Relaxed structures from a DFT study of these cases:
- an O vacancy with 2 N in place of 2 O beside it near the interface of amorphous SiO2 on amorphous InGaZnO4 (model 2)
- an O vacancy near the interface of amorphous SiO2 on amorphous InGaZnO4 (model 2)

They can include metastable forms and reference structures, such as a clean host or a free molecule. Learned potentials proposed many of the starting structures, and made any amorphous part.

A periodic cell (Ga20In20N2O147Si35Zn20, charge +3, net moment 1 μB), relaxed in r2SCAN:
244
Lattice="11 0 0 0 11 0 0 0 26.7144" pbc="T T T"
In 0.031 9.114 0.048
O 3.393 9.13 0.085
Zn 9.087 1.315 0.192
In 8.807 6.334 0.23
Zn 10.749 3.69 0.699
O 6.892 7.154 0.716
O 9.753 10.646 0.957
Zn 6.008 0.671 1.094
O 6.544 9.702 1.137
Ga 2.568 10.588 1.097
Zn 2.656 7.599 1.192
O 9.733 7.92 1.339
O 4.279 0.183 1.736
Zn 2.431 2.611 1.72
O 4.05 6.363 1.653
O 9.469 2.579 1.795
O 1.431 9.242 1.804
O 1.665 0.922 2.14
O 1.09 4.117 2.069
N 9.159 5.434 2.138
In 8.4 9.396 2.28
Zn 10.604 0.799 2.422
Zn 10.75 6.629 2.53
In 5.799 6.761 2.583
O 3.706 3.452 2.811
In 7.981 3.456 2.937
O 1.561 6.911 2.932
In 2.937 5.325 3.16
O 6.583 1.963 3.253
Ga 4.617 10.346 3.382
O 7.514 7.722 3.477
O 8.949 10.937 3.532
Ga 1.684 8.675 3.635
O 6.804 5.131 3.698
O 3.579 8.851 3.689
O 6.389 10.227 3.842
In 0.195 3.681 3.897
Zn 4.799 2.455 4.014
Ga 8.526 6.099 3.951
O 0.178 1.686 4.197
Zn 1.944 0.864 4.267
O 4.508 6.353 4.391
O 3.898 0.688 4.457
Ga 7.343 0.714 4.498
O 9.263 4.165 4.498
O 10.1 6.873 4.52
O 0.946 10.08 4.614
O 1.632 4.734 5.089
Zn 10.095 0.178 5.15
Zn 6.903 8.747 5.185
Ga 5.735 5.236 5.388
Ga 3.75 7.783 5.447
O 8.65 1.47 5.628
O 4.585 3.714 5.566
O 1.833 7.848 5.552
O 5.043 9.057 6.015
O 8.348 9.657 6.136
O 6.207 1.036 6.205
O 2.373 1.865 6.241
Ga 2.806 3.681 6.161
In 0.277 6.419 6.21
O 6.716 6.822 6.155
O 7.066 4.301 6.426
In 4.334 0.122 6.486
In 9.09 3.32 6.516
Ga 1.117 9.544 6.463
O 10.991 0.03 6.914
O 4.028 6.654 6.984
O 9.589 5.363 7.136
Zn 7.897 0.449 7.306
Zn 6.187 2.748 7.272
O 2.704 9.982 7.263
Ga 0.933 1.516 7.411
Ga 7.791 5.871 7.357
O 10.959 3.074 7.459
Zn 5.561 7.779 7.523
O 10.921 8.384 7.487
Ga 9.097 8.918 7.618
O 2.806 4.162 7.923
O 8.06 2.311 8.151
O 1.097 6.149 8.241
Ga 3.009 6.017 8.358
O 8.342 7.443 8.426
O 4.486 0.673 8.562
Zn 0.193 4.474 8.793
O 8.373 10.181 8.817
Zn 3.38 2.539 8.856
O 5.426 3.122 8.995
O 1.724 1.426 9.074
O 7.206 5.329 9.082
O 5.425 8.757 9.088
In 3.572 9.799 9.168
Ga 0.718 7.878 9.265
O 2.618 7.827 9.518
Ga 8.6 2.718 9.845
O 4.205 5.825 9.791
Ga 5.673 4.698 9.913
Ga 8.734 6.188 9.882
O 0.458 9.597 10.092
Zn 9.809 10.639 10.075
O 9.993 1.56 10.153
O 9.477 4.408 10.188
In 7.032 8.997 10.334
In 5.292 1.394 10.43
O 10.409 7.08 10.361
Ga 0.742 1.985 10.496
O 1.042 3.839 10.748
O 3.695 2.693 10.83
O 7.346 2.174 11.117
Ga 3.766 7.136 11.115
O 3.501 10.671 11.056
O 7.927 7.179 11.227
O 6.08 10.668 11.335
Ga 2.737 3.974 11.623
O 8.698 9.825 11.57
O 5.912 4.797 11.74
In 1.593 10.155 11.748
Zn 10.507 4.505 11.922
O 5.355 7.914 11.89
O 0.905 1.13 12.097
O 3.001 5.736 12.207
O 2.756 8.33 12.227
In 9.607 8.089 12.325
In 7.569 0.442 12.535
O 10.857 6.33 12.505
Zn 6.891 3.426 12.662
In 6.704 6.438 12.804
In 4.43 9.711 12.752
Zn 1.542 7.082 13.085
O 0.325 8.995 13.316
O 2.543 3.458 13.382
O 6.165 1.908 13.53
O 8.099 4.738 13.489
O 10.356 3.502 13.631
O 2.408 10.502 13.8
O 8.992 0.802 13.876
In 0.97 2.091 13.907
O 8.239 7.535 13.895
O 5.646 10.538 14.196
In 3.475 5.053 14.262
O 5.281 6.19 14.423
Si 1.12 9.848 14.505
Si 9.149 4.113 14.584
Si 5.611 1.048 14.804
O 2.114 6.509 14.935
O 0.143 0.06 15.001
Si 9.499 0.037 15.176
O 4.135 1.557 15.246
O 8.902 9.555 15.31
Si 8.166 8.135 15.408
O 8.302 3.068 15.477
O 3.992 8.181 15.622
O 1.635 2.499 15.742
O 9.797 5.117 15.691
Si 5.287 7.209 15.728
O 6.584 8.133 15.779
O 1.423 8.904 15.767
Si 2.471 7.707 15.996
O 6.587 1.218 16.101
Si 3.151 2.42 16.181
O 3.854 3.998 16.196
O 9.176 0.829 16.538
Si 7.979 1.913 16.564
O 8.889 7.324 16.585
O 5.101 6.21 16.985
Si 9.362 5.862 17.071
Si 4.634 4.746 17.477
O 2.43 7.276 17.534
O 3.164 1.925 17.7
O 5.889 3.88 17.927
O 8.168 5.125 17.877
O 7.986 2.494 18.076
O 10.566 6.033 18.125
O 0.702 0.827 18.421
Si 7.376 3.904 18.571
O 3.639 4.827 18.719
Si 2.031 1.726 18.831
Si 2.454 7.831 19.057
O 2.755 9.411 19.108
O 9.894 9.71 19.097
O 1.47 3.156 19.32
Si 10.798 0.022 19.512
Si 10.803 6.44 19.679
O 1.053 7.447 19.74
O 3.575 7.099 19.946
O 2.89 0.936 19.971
O 7.338 4.052 20.195
Si 3.749 5.523 20.186
O 9.585 7.319 20.312
O 9.777 0.987 20.362
Si 9.256 8.903 20.389
Si 2.479 10.421 20.357
O 0.072 5.074 20.526
O 7.639 9.052 20.625
O 0.895 10.48 20.59
Si 1.262 3.976 20.692
O 5.206 5.412 20.834
O 2.617 4.794 21.079
Si 6.314 4.414 21.404
O 9.809 9.757 21.704
O 3.178 9.873 21.686
Si 9.393 0.357 21.819
O 0.978 2.838 21.811
O 5.57 3.084 21.934
Si 7.241 9.673 22.086
O 7.809 0.215 22.19
O 5.67 9.672 22.361
O 4.34 0.94 22.736
O 6.964 5.164 22.706
Si 4.262 10.335 22.766
O 10.1 1.289 22.937
Si 0.414 2.214 23.172
Si 4.923 2.337 23.194
O 7.928 8.72 23.221
O 9.393 5.086 23.515
O 3.767 3.225 23.954
Si 7.878 5.279 24.008
O 1.402 1.303 24.091
O 0.195 3.454 24.172
O 0.873 5.981 24.215
O 6.108 2.113 24.307
O 3.813 9.897 24.251
Si 10.683 4.926 24.478
Si 8.606 8.31 24.595
O 8.017 6.714 24.847
O 3.132 7.392 24.751
O 10.151 8.381 24.97
O 7.368 4.268 25.221
Si 1.991 6.393 25.323
Si 3.896 8.707 25.329
Si 3.494 3.573 25.515
Si 6.408 2.993 25.619
O 5.459 8.353 25.562
Si 1.274 1.37 25.71
O 2.731 4.968 25.751
O 7.894 9.073 25.838
O 10.181 4.989 26.046
O 2.551 2.386 26.249
O 4.978 3.519 26.235
O 10.917 1.993 26.341
O 1.481 10.863 26.268
O 1.276 7.128 26.581
N 7.165 1.826 26.709
Si 6.593 8.584 26.662

A periodic cell (Ga20In20N2O147Si35Zn20, charge +3, net moment 1 μB), relaxed in r2SCAN:
244
Lattice="11 0 0 0 11 0 0 0 26.7144" pbc="T T T"
Si 6.4 8.135 0.03
O 3.359 9.142 0.088
In 10.91 9.241 0.119
Zn 8.938 1.5 0.307
In 8.897 6.312 0.29
N 7.131 2.518 0.463
O 6.897 6.67 0.644
Zn 10.856 3.624 0.692
Ga 2.561 10.614 1.049
O 9.519 10.72 0.957
Zn 2.552 7.604 1.157
Zn 5.757 1.492 1.394
O 9.623 7.956 1.379
O 6.125 8.948 1.417
O 3.969 6.401 1.616
O 4.304 0.306 1.657
Zn 2.518 2.59 1.679
O 1.388 9.298 1.803
O 9.659 2.584 1.93
O 1.226 4.126 2.003
O 1.644 0.941 2.128
In 8.163 9.502 2.24
In 7.793 3.592 2.372
N 9.261 5.452 2.449
Zn 10.53 0.803 2.452
In 5.69 6.954 2.569
Zn 10.695 6.848 2.684
O 3.791 3.433 2.79
O 1.546 6.947 2.963
In 2.925 5.311 3.088
O 6.555 2.119 3.297
Ga 4.667 10.385 3.262
O 7.414 7.882 3.537
O 6.787 5.233 3.605
Ga 1.736 8.71 3.617
O 3.633 8.894 3.629
O 8.959 10.958 3.557
In 0.22 3.586 3.732
O 9.347 4.495 3.747
O 6.439 10.382 3.734
Ga 8.386 6.352 3.981
Zn 4.774 2.489 4.131
Zn 1.975 0.819 4.183
O 0.257 1.681 4.33
O 3.911 0.683 4.415
O 4.478 6.363 4.367
Ga 7.391 0.87 4.454
O 9.995 7.075 4.611
O 0.983 10.084 4.614
O 1.599 4.691 5.052
Zn 10.099 0.165 5.172
Zn 6.898 8.916 5.175
Ga 5.783 5.235 5.282
Ga 3.783 7.796 5.428
O 1.876 7.863 5.545
O 8.71 1.557 5.605
O 4.584 3.774 5.626
O 5.074 9.092 5.981
In 0.287 6.429 6.145
O 6.748 6.798 6.088
O 6.232 1.065 6.169
Ga 2.788 3.724 6.176
O 8.349 9.734 6.183
O 7.138 4.251 6.308
O 2.53 1.879 6.37
In 4.332 0.165 6.465
Ga 1.15 9.531 6.455
In 9.15 3.247 6.653
O 9.593 5.276 6.824
O 0.022 0.018 6.914
O 4.063 6.704 6.981
Zn 6.2 2.79 7.226
Zn 7.855 0.422 7.326
Ga 7.844 5.831 7.253
O 2.728 10.003 7.265
Ga 1.012 1.456 7.414
O 0.038 3.022 7.515
Zn 5.644 7.778 7.471
O 10.946 8.401 7.479
Ga 9.119 8.902 7.618
O 2.746 4.218 7.97
O 8.048 2.261 8.201
O 1.108 6.188 8.182
O 8.484 7.327 8.322
Ga 3.038 6.149 8.366
O 4.55 0.645 8.563
Zn 0.76 4.333 8.723
Zn 3.418 2.517 8.829
O 8.353 10.107 8.85
O 5.407 3.141 8.936
O 7.213 5.313 8.975
O 1.757 1.416 9.104
O 5.462 8.72 9.056
In 3.622 9.776 9.156
Ga 0.692 7.865 9.257
O 2.607 7.825 9.514
O 4.224 5.849 9.79
Ga 8.589 2.689 9.907
Ga 5.693 4.713 9.86
Ga 8.73 6.125 9.863
O 0.402 9.555 10.13
Zn 9.758 10.614 10.123
O 9.987 1.526 10.166
In 5.322 1.396 10.421
O 9.318 4.368 10.355
O 10.414 7.021 10.359
In 6.999 8.985 10.383
Ga 0.73 1.949 10.508
O 1.055 3.819 10.722
O 3.728 2.692 10.815
O 3.479 10.626 11.045
O 7.313 2.112 11.141
Ga 3.782 7.107 11.154
O 7.921 7.162 11.18
O 6.039 10.651 11.354
Ga 2.752 3.938 11.633
O 8.66 9.807 11.62
O 5.969 4.789 11.682
In 1.583 10.125 11.743
Zn 10.476 4.494 11.925
O 5.366 7.912 11.903
O 0.913 1.113 12.112
O 3.018 5.698 12.222
O 2.758 8.294 12.242
In 9.621 8.06 12.289
O 10.873 6.308 12.518
In 7.5 0.392 12.614
Zn 6.907 3.417 12.653
In 6.723 6.414 12.793
In 4.409 9.707 12.77
Zn 1.544 7.061 13.122
O 0.325 8.978 13.314
O 2.534 3.427 13.386
O 8.084 4.725 13.531
O 6.141 1.947 13.572
O 10.354 3.501 13.652
O 2.413 10.477 13.798
O 8.971 0.803 13.893
In 0.95 2.079 13.926
O 8.254 7.52 13.868
O 5.685 10.558 14.174
In 3.458 5.02 14.289
O 5.266 6.166 14.394
Si 1.115 9.833 14.501
Si 9.149 4.106 14.614
Si 5.608 1.058 14.83
O 0.136 0.049 14.992
O 2.116 6.488 14.984
Si 9.489 0.027 15.184
O 4.115 1.497 15.28
O 8.897 9.54 15.299
Si 8.161 8.118 15.381
O 8.316 3.056 15.512
O 3.992 8.175 15.596
O 9.802 5.11 15.72
Si 5.279 7.189 15.694
O 6.572 8.12 15.724
O 1.635 2.49 15.755
O 1.419 8.894 15.766
Si 2.48 7.713 16.022
O 6.581 1.219 16.128
Si 3.146 2.387 16.207
O 3.88 3.952 16.2
O 9.167 0.805 16.555
Si 7.98 1.903 16.596
O 8.848 7.307 16.576
O 5.093 6.19 16.953
Si 9.356 5.868 17.092
Si 4.635 4.734 17.48
O 2.472 7.361 17.578
O 3.147 1.896 17.728
O 8.187 5.11 17.916
O 5.89 3.898 17.982
O 7.975 2.484 18.106
O 10.555 6.107 18.139
O 0.687 0.796 18.427
Si 7.383 3.899 18.617
O 3.591 4.831 18.68
Si 1.996 1.717 18.847
Si 2.489 7.853 19.126
O 9.844 9.72 19.147
O 1.411 3.155 19.287
O 2.818 9.421 19.269
Si 10.77 0.023 19.532
Si 10.801 6.476 19.702
O 1.074 7.453 19.774
O 2.831 0.971 20.031
O 3.596 7.063 19.982
O 7.359 4.043 20.241
Si 3.717 5.474 20.172
O 9.777 1.023 20.368
O 9.607 7.351 20.381
O 0.032 5.081 20.513
Si 9.238 8.925 20.462
Si 2.443 10.46 20.467
O 0.85 10.462 20.612
Si 1.208 3.969 20.665
O 7.625 9.028 20.704
O 5.158 5.268 20.807
O 2.566 4.771 21.055
Si 6.348 4.438 21.458
Si 9.348 0.428 21.827
O 0.921 2.831 21.778
O 9.752 9.817 21.769
O 3.053 10.034 21.881
O 7.747 0.321 22.112
Si 7.176 9.778 22.086
O 5.764 3.12 22.179
O 5.588 9.779 22.183
O 6.952 5.404 22.637
Si 4.274 10.423 22.839
O 4.406 1.02 22.921
O 10.031 1.372 22.951
Si 0.384 2.245 23.164
Si 4.996 2.412 23.399
O 7.737 8.986 23.394
O 9.259 4.893 23.573
O 3.765 3.336 23.993
Si 7.794 5.401 23.996
O 1.36 1.305 24.067
O 0.288 3.516 24.161
O 0.601 6.106 24.244
O 4.034 9.867 24.333
Si 10.571 4.891 24.498
O 6.043 2.203 24.641
O 2.865 7.518 24.69
Si 8.458 8.483 24.715
O 8.147 6.821 24.781
O 9.984 8.767 25.039
O 7.142 4.522 25.209
Si 1.775 6.493 25.301
Si 3.846 8.64 25.345
Si 3.377 3.703 25.522
O 5.264 7.898 25.64
Si 1.204 1.403 25.683
O 2.529 5.064 25.689
Si 6.311 3.259 25.851
O 7.62 8.95 26.049
O 10.112 4.907 26.099
O 2.455 2.461 26.228
O 10.818 1.993 26.273
O 4.795 3.727 26.35
O 1.432 10.91 26.273
O 1.1 7.202 26.599

A periodic cell (Ga20In20N2O147Si35Zn20, charge +4), relaxed in r2SCAN:
244
Lattice="11 0 0 0 11 0 0 0 26.7144" pbc="T T T"
Si 6.437 8.207 0.027
In 0.017 9.239 0.108
O 3.385 9.17 0.091
In 8.865 6.319 0.175
Zn 9.031 1.565 0.29
N 7.226 2.515 0.475
O 6.858 6.702 0.574
Zn 10.823 3.876 0.701
O 9.651 10.798 0.993
Ga 2.636 10.649 1.086
Zn 2.581 7.631 1.159
O 9.704 7.951 1.349
Zn 5.857 1.435 1.363
O 6.192 8.989 1.436
O 4.385 0.282 1.702
Zn 2.459 2.637 1.703
O 3.963 6.422 1.664
O 1.462 9.323 1.822
O 9.739 2.74 2.025
N 9.402 5.223 1.974
O 1.199 4.144 2.095
O 1.731 0.945 2.223
In 8.245 9.404 2.239
Zn 10.612 0.801 2.461
In 7.817 3.575 2.473
In 5.777 6.854 2.517
Zn 10.626 6.687 2.611
O 3.796 3.449 2.752
O 1.491 6.964 2.906
In 2.883 5.314 3.118
O 6.585 2.007 3.308
Ga 4.717 10.321 3.288
O 7.598 7.667 3.395
O 6.734 5.092 3.49
O 9.002 10.929 3.516
Ga 1.758 8.684 3.641
O 3.651 8.865 3.715
In 10.977 3.688 3.762
O 6.488 10.248 3.804
Zn 4.75 2.403 4.039
O 0.156 1.669 4.197
Zn 1.965 0.886 4.321
Ga 8.353 6.06 4.275
O 4.501 6.315 4.384
O 3.952 0.605 4.47
Ga 7.389 0.767 4.492
O 9.092 4.189 4.519
O 10.074 6.784 4.51
O 0.951 10.055 4.63
O 1.542 4.716 5.026
Zn 7.027 8.696 5.094
Zn 10.086 0.025 5.17
Ga 5.743 5.11 5.213
O 4.531 3.673 5.519
Ga 3.855 7.741 5.484
O 1.923 7.814 5.565
O 8.725 1.406 5.679
O 7.096 6.608 5.677
O 5.235 8.974 6.019
O 8.485 9.648 6.009
O 2.295 1.887 6.143
Ga 2.742 3.697 6.09
O 6.277 1.005 6.219
In 0.314 6.363 6.169
O 6.964 4.249 6.437
In 4.452 0.001 6.482
In 9.063 3.347 6.493
Ga 1.145 9.498 6.461
O 0.038 0.018 6.906
O 4.255 6.696 7.058
O 9.546 5.407 7.22
O 2.768 9.925 7.217
Zn 7.99 0.449 7.332
Zn 6.17 2.694 7.302
Ga 7.718 5.838 7.299
Ga 0.905 1.559 7.37
O 10.872 8.338 7.402
O 10.919 3.104 7.457
Zn 5.737 7.891 7.646
Ga 9.023 8.834 7.564
O 2.882 4.169 7.853
O 7.766 7.577 8.125
O 8.028 2.322 8.157
O 1.154 6.116 8.166
Ga 3.083 6.037 8.331
O 4.453 0.704 8.545
O 8.415 10.151 8.75
Zn 3.42 2.554 8.818
Zn 0.136 4.519 8.801
O 1.747 1.5 9.019
O 5.405 3.111 9.013
O 7.212 5.266 9.051
Ga 0.675 7.836 9.196
O 5.342 8.905 9.163
In 3.454 9.822 9.195
O 2.592 7.786 9.501
O 4.212 5.812 9.815
Ga 8.613 2.661 9.873
Ga 8.686 6.065 9.899
Ga 5.677 4.695 9.951
O 10.157 7.179 9.991
O 0.532 9.585 10.032
Zn 9.827 10.553 10.042
O 10.018 1.493 10.066
O 9.475 4.343 10.237
In 6.951 8.935 10.43
In 5.248 1.318 10.492
Ga 0.736 2 10.47
O 1.043 3.85 10.731
O 3.706 2.723 10.794
O 7.339 2.118 11.113
Ga 3.744 7.132 11.135
O 3.483 10.706 11.079
O 7.872 7.098 11.199
O 6.061 10.637 11.414
O 8.693 9.758 11.525
Ga 2.723 3.995 11.617
O 5.942 4.753 11.758
In 1.56 10.149 11.769
O 5.346 7.903 11.903
Zn 10.55 4.588 11.98
O 0.911 1.145 12.066
O 3.006 5.733 12.23
O 2.745 8.332 12.241
In 9.629 7.994 12.256
In 7.584 0.392 12.565
O 10.867 6.364 12.559
Zn 6.94 3.392 12.69
In 6.703 6.407 12.845
In 4.396 9.697 12.819
Zn 1.507 7.081 13.144
O 0.311 9.057 13.299
O 2.58 3.422 13.36
O 6.173 1.879 13.528
O 8.119 4.736 13.504
O 10.371 3.492 13.643
O 2.414 10.521 13.807
O 9.028 0.799 13.858
In 0.966 2.08 13.901
O 8.216 7.575 13.852
O 5.653 10.523 14.228
In 3.458 5.04 14.294
O 5.267 6.186 14.43
Si 1.118 9.863 14.509
Si 9.175 4.115 14.605
Si 5.621 1.04 14.822
O 0.16 0.087 15.02
O 2.137 6.505 14.994
Si 9.509 0.047 15.182
O 4.139 1.543 15.246
O 8.903 9.57 15.304
Si 8.17 8.144 15.379
O 8.303 3.068 15.472
O 4.002 8.203 15.615
O 1.666 2.562 15.711
O 9.827 5.096 15.725
Si 5.287 7.216 15.731
O 6.592 8.129 15.768
O 1.422 8.903 15.755
Si 2.488 7.729 16.032
O 6.59 1.234 16.116
Si 3.173 2.419 16.185
O 3.897 3.98 16.203
O 9.176 0.843 16.538
O 8.905 7.322 16.537
Si 7.983 1.932 16.581
O 5.093 6.22 16.988
Si 9.376 5.881 17.081
Si 4.643 4.756 17.494
O 2.468 7.376 17.587
O 3.133 1.888 17.689
O 8.175 5.152 17.884
O 5.896 3.912 17.985
O 7.994 2.524 18.085
O 10.558 6.101 18.151
O 0.684 0.796 18.415
Si 7.396 3.935 18.602
O 3.6 4.834 18.693
Si 1.994 1.723 18.822
Si 2.488 7.855 19.138
O 9.853 9.72 19.156
O 1.418 3.163 19.264
O 2.821 9.423 19.28
Si 10.773 0.03 19.527
Si 10.807 6.468 19.713
O 1.073 7.457 19.785
O 2.843 0.983 19.999
O 3.594 7.065 19.995
O 7.39 4.093 20.226
Si 3.728 5.478 20.184
O 9.785 1.032 20.365
O 9.611 7.346 20.393
O 0.051 5.073 20.524
Si 9.249 8.922 20.47
Si 2.458 10.479 20.46
O 0.862 10.494 20.616
Si 1.228 3.958 20.655
O 7.639 9.035 20.737
O 5.172 5.286 20.821
O 2.584 4.757 21.062
Si 6.387 4.477 21.45
Si 9.374 0.437 21.827
O 0.966 2.79 21.751
O 9.777 9.822 21.772
O 3.077 10.088 21.88
O 7.775 0.342 22.118
Si 7.193 9.806 22.107
O 5.84 3.154 22.187
O 5.607 9.799 22.233
O 6.988 5.443 22.636
Si 4.291 10.486 22.842
O 4.454 1.079 22.9
O 10.081 1.356 22.958
Si 0.429 2.24 23.152
Si 5.067 2.451 23.403
O 7.773 9.046 23.429
O 9.355 5.026 23.47
O 3.845 3.374 24.018
Si 7.88 5.438 23.958
O 1.386 1.345 24.124
O 0.315 3.539 24.102
O 0.759 6.133 24.143
Si 10.675 4.961 24.386
O 4.007 9.985 24.351
O 6.12 2.226 24.643
O 2.964 7.569 24.659
Si 8.519 8.534 24.726
O 8.19 6.866 24.771
O 10.049 8.818 25.039
O 7.298 4.52 25.195
Si 1.876 6.533 25.252
Si 3.885 8.725 25.328
Si 3.482 3.759 25.546
O 5.338 8.054 25.595
Si 1.263 1.501 25.735
O 2.634 5.123 25.7
Si 6.421 3.277 25.849
O 10.222 5.011 25.964
O 7.719 8.978 26.096
O 2.534 2.535 26.265
O 1.478 0.011 26.35
O 10.903 2.134 26.38
O 4.916 3.782 26.352
O 1.181 7.252 26.541

A periodic cell (Ga20In20N2O147Si35Zn20, charge +4), relaxed in r2SCAN:
244
Lattice="11 0 0 0 11 0 0 0 26.7144" pbc="T T T"
In 0.059 9.168 0.036
O 3.422 9.135 0.129
In 8.741 6.331 0.211
Zn 9.101 1.452 0.264
N 7.269 2.302 0.45
Zn 10.838 3.787 0.648
O 6.872 7.272 0.729
O 9.785 10.729 1.014
O 6.601 9.843 1.147
Ga 2.626 10.617 1.112
Zn 6.096 0.875 1.23
Zn 2.636 7.622 1.19
O 9.732 7.949 1.319
O 3.987 6.343 1.63
Zn 2.489 2.607 1.69
O 4.325 0.221 1.763
O 1.438 9.291 1.807
O 9.755 2.654 1.982
N 9.205 5.37 2.048
O 1.19 4.142 2.05
O 1.72 0.933 2.218
In 8.373 9.359 2.312
Zn 10.656 0.79 2.437
In 7.811 3.37 2.47
Zn 10.707 6.625 2.493
In 5.759 6.726 2.53
O 3.747 3.427 2.821
O 1.523 6.942 2.869
In 2.859 5.282 3.12
O 6.581 1.881 3.316
Ga 4.646 10.326 3.376
O 6.723 5.035 3.533
O 7.501 7.631 3.464
Ga 1.681 8.686 3.622
O 8.973 10.901 3.563
In 0.007 3.637 3.705
O 3.579 8.84 3.676
Ga 8.488 5.915 3.841
O 6.415 10.158 3.878
Zn 4.8 2.401 4.025
O 0.153 1.64 4.187
Zn 1.964 0.888 4.333
O 9.095 4.066 4.397
O 4.455 6.292 4.356
O 10.072 6.741 4.429
O 3.922 0.631 4.51
Ga 7.353 0.668 4.535
O 0.917 10.07 4.631
O 1.533 4.679 5.012
Zn 10.117 0.077 5.153
Zn 6.91 8.632 5.166
Ga 5.715 5.152 5.275
Ga 3.735 7.724 5.42
O 1.812 7.819 5.503
O 4.55 3.656 5.574
O 8.698 1.342 5.709
O 5.05 8.985 5.994
Ga 2.736 3.674 6.093
In 0.267 6.341 6.136
O 6.649 6.743 6.085
O 8.361 9.58 6.088
O 6.245 0.982 6.235
O 2.272 1.865 6.169
In 9.048 3.309 6.427
O 7.027 4.244 6.361
In 4.396 0.005 6.506
Ga 1.115 9.49 6.471
O 10.993 0 6.915
O 3.974 6.641 6.983
O 9.537 5.348 7.064
Zn 6.144 2.726 7.24
Ga 7.734 5.821 7.297
O 2.709 9.93 7.255
Zn 7.936 0.419 7.354
Ga 0.878 1.532 7.391
O 10.893 8.336 7.436
O 10.866 3.054 7.459
Zn 5.538 7.711 7.519
Ga 9.067 8.841 7.599
O 2.787 4.111 7.874
O 7.981 2.313 8.135
O 1.066 6.092 8.178
Ga 2.969 5.974 8.349
O 8.201 7.406 8.351
O 4.446 0.65 8.568
Zn 3.386 2.513 8.827
Zn 0.097 4.478 8.784
O 8.379 10.138 8.781
O 1.716 1.476 9.037
O 5.357 3.101 8.96
O 7.181 5.242 9.03
O 5.407 8.769 9.037
Ga 0.667 7.838 9.233
In 3.521 9.736 9.181
O 2.571 7.76 9.515
Ga 8.585 2.695 9.835
O 4.166 5.776 9.786
Ga 8.695 6.163 9.821
Ga 5.655 4.682 9.915
O 0.488 9.596 10.028
O 9.978 1.511 10.074
Zn 9.796 10.575 10.074
O 9.465 4.38 10.165
O 10.311 7.087 10.22
In 6.971 8.917 10.363
In 5.28 1.32 10.455
Ga 0.703 1.981 10.481
O 3.704 2.677 10.793
O 1.029 3.822 10.751
O 7.319 2.123 11.083
Ga 3.718 7.085 11.129
O 3.48 10.617 11.062
O 7.873 7.105 11.189
O 6.062 10.608 11.344
O 8.685 9.745 11.533
Ga 2.717 3.946 11.619
O 5.908 4.743 11.73
In 1.552 10.12 11.746
Zn 10.517 4.583 11.936
O 5.317 7.88 11.864
O 0.898 1.113 12.066
O 2.987 5.69 12.223
O 2.714 8.278 12.245
In 9.625 7.975 12.27
In 7.553 0.36 12.549
Zn 6.918 3.384 12.66
O 10.829 6.306 12.673
In 6.693 6.395 12.808
In 4.381 9.655 12.803
Zn 1.489 7.044 13.147
O 0.301 9.032 13.287
O 2.595 3.383 13.365
O 6.159 1.869 13.502
O 8.101 4.716 13.478
O 10.349 3.466 13.614
O 8.999 0.772 13.845
O 8.197 7.554 13.847
O 2.413 10.485 13.789
In 0.949 2.069 13.892
O 5.654 10.514 14.181
In 3.468 5.02 14.278
O 5.269 6.18 14.41
Si 1.112 9.84 14.492
Si 9.16 4.098 14.578
Si 5.614 1.028 14.797
O 0.152 0.069 14.994
O 2.137 6.477 14.98
Si 9.499 0.025 15.164
O 4.137 1.528 15.24
O 8.91 9.542 15.3
Si 8.159 8.126 15.372
O 8.291 3.058 15.46
O 3.993 8.19 15.587
O 1.661 2.545 15.701
O 9.817 5.081 15.696
Si 5.283 7.208 15.711
O 1.412 8.878 15.738
O 6.58 8.132 15.759
Si 2.484 7.707 16.01
O 6.589 1.211 16.089
Si 3.171 2.415 16.17
O 3.893 3.978 16.196
O 9.175 0.829 16.517
O 8.88 7.293 16.532
Si 7.977 1.914 16.563
O 5.09 6.215 16.969
Si 9.383 5.857 17.061
Si 4.651 4.75 17.485
O 2.472 7.336 17.559
O 3.136 1.913 17.682
O 8.21 5.118 17.896
O 5.914 3.907 17.95
O 7.985 2.493 18.075
O 10.586 6.09 18.107
O 0.688 0.839 18.417
Si 7.402 3.911 18.595
O 3.642 4.827 18.715
Si 2.007 1.749 18.824
Si 2.493 7.849 19.099
O 9.883 9.745 19.108
O 2.806 9.426 19.189
O 1.443 3.182 19.295
Si 10.79 0.049 19.522
Si 10.812 6.474 19.669
O 1.08 7.46 19.757
O 2.875 0.986 19.973
O 3.61 7.083 19.968
O 7.369 4.072 20.219
Si 3.751 5.499 20.196
O 9.597 7.355 20.309
O 9.786 1.025 20.378
Si 9.253 8.933 20.399
Si 2.492 10.472 20.393
O 0.05 5.095 20.507
O 0.899 10.512 20.596
Si 1.236 3.993 20.675
O 7.639 9.082 20.654
O 5.184 5.316 20.873
O 2.59 4.8 21.07
Si 6.378 4.438 21.461
O 9.819 9.794 21.71
Si 9.4 0.398 21.835
O 0.956 2.852 21.793
O 3.185 10.021 21.756
O 5.8 3.094 22.133
Si 7.237 9.72 22.106
O 7.815 0.259 22.197
O 5.669 9.698 22.403
O 7.001 5.315 22.707
Si 4.294 10.417 22.834
O 4.486 1.007 22.891
O 10.117 1.311 22.964
Si 0.427 2.249 23.176
O 7.944 8.797 23.252
Si 5.091 2.387 23.384
O 9.402 5.123 23.528
O 3.885 3.298 24.04
Si 7.895 5.374 24.026
O 1.432 1.357 24.106
O 0.228 3.505 24.166
O 0.893 6.047 24.193
O 3.786 9.951 24.296
Si 10.71 4.978 24.46
O 6.185 2.172 24.591
Si 8.662 8.42 24.61
O 3.191 7.418 24.785
O 8.103 6.817 24.864
O 10.215 8.557 24.932
O 7.361 4.44 25.289
Si 2.003 6.446 25.312
Si 3.926 8.754 25.35
Si 3.549 3.66 25.579
O 5.509 8.492 25.559
Si 1.314 1.431 25.721
O 2.702 5.016 25.777
Si 6.478 3.137 25.868
O 7.964 9.156 25.88
O 10.229 5.061 26.034
O 2.591 2.44 26.284
O 1.528 10.933 26.311
O 10.952 2.048 26.361
O 4.987 3.67 26.371
O 1.275 7.205 26.555
Si 6.627 8.717 26.673
